Relaxed surfaces of AlHf3N2 (P63/mmc)

Miller indices refer to the conventional cell with roughly a = 3.2 Å, c = 19.6 Å. A slab's termination, or an adsorbate's site, needn't be the most stable one. Unless it was free, the lattice is the bulk crystal's, which may come from another functional.

A (0001) slab with Al beyond the crystal's formula (Al3Hf6N4), relaxed in r2SCAN:
13
Lattice="3.1702 0 0 -1.5851 2.7455 0 0 0 34.6388" pbc="T T F"
Al 0 0 7.538
Hf 1.585 0.915 9.757
N 0 1.83 11.13
Hf 0 0 12.425
N 1.585 0.915 13.692
Hf 0 1.83 15.045
Al 0 0 17.319
Hf 0 1.83 19.593
N 1.585 0.915 20.947
Hf 0 0 22.214
N 0 1.83 23.509
Hf 1.585 0.915 24.882
Al 0 0 27.1

A (0001) slab with Hf beyond the crystal's formula (Al2Hf7N4), relaxed in r2SCAN:
13
Lattice="3.1702 0 0 -1.5851 2.7455 0 0 0 34.6388" pbc="T T F"
Hf 0 0 7.567
N 0 1.83 8.835
Hf 1.585 0.915 10.099
Al 0 0 12.409
Hf 1.585 0.915 14.673
N 0 1.83 16.038
Hf 0 0 17.319
N 1.585 0.915 18.601
Hf 0 1.83 19.966
Al 0 0 22.229
Hf 0 1.83 24.539
N 1.585 0.915 25.804
Hf 0 0 27.072

A (0001) slab with Hf3N2 beyond the crystal's formula (Al2Hf9N6), relaxed in r2SCAN:
17
Lattice="3.1702 0 0 -1.5851 2.7455 0 0 0 39.9177" pbc="T T F"
Hf 1.585 0.915 7.505
N 0 1.83 8.868
Hf 0 0 10.132
N 1.585 0.915 11.427
Hf 0 1.83 12.783
Al 0 0 15.048
Hf 0 1.83 17.317
N 1.585 0.915 18.676
Hf 0 0 19.959
N 0 1.83 21.241
Hf 1.585 0.915 22.601
Al 0 0 24.87
Hf 1.585 0.915 27.135
N 0 1.83 28.491
Hf 0 0 29.786
N 1.585 0.915 31.05
Hf 0 1.83 32.412
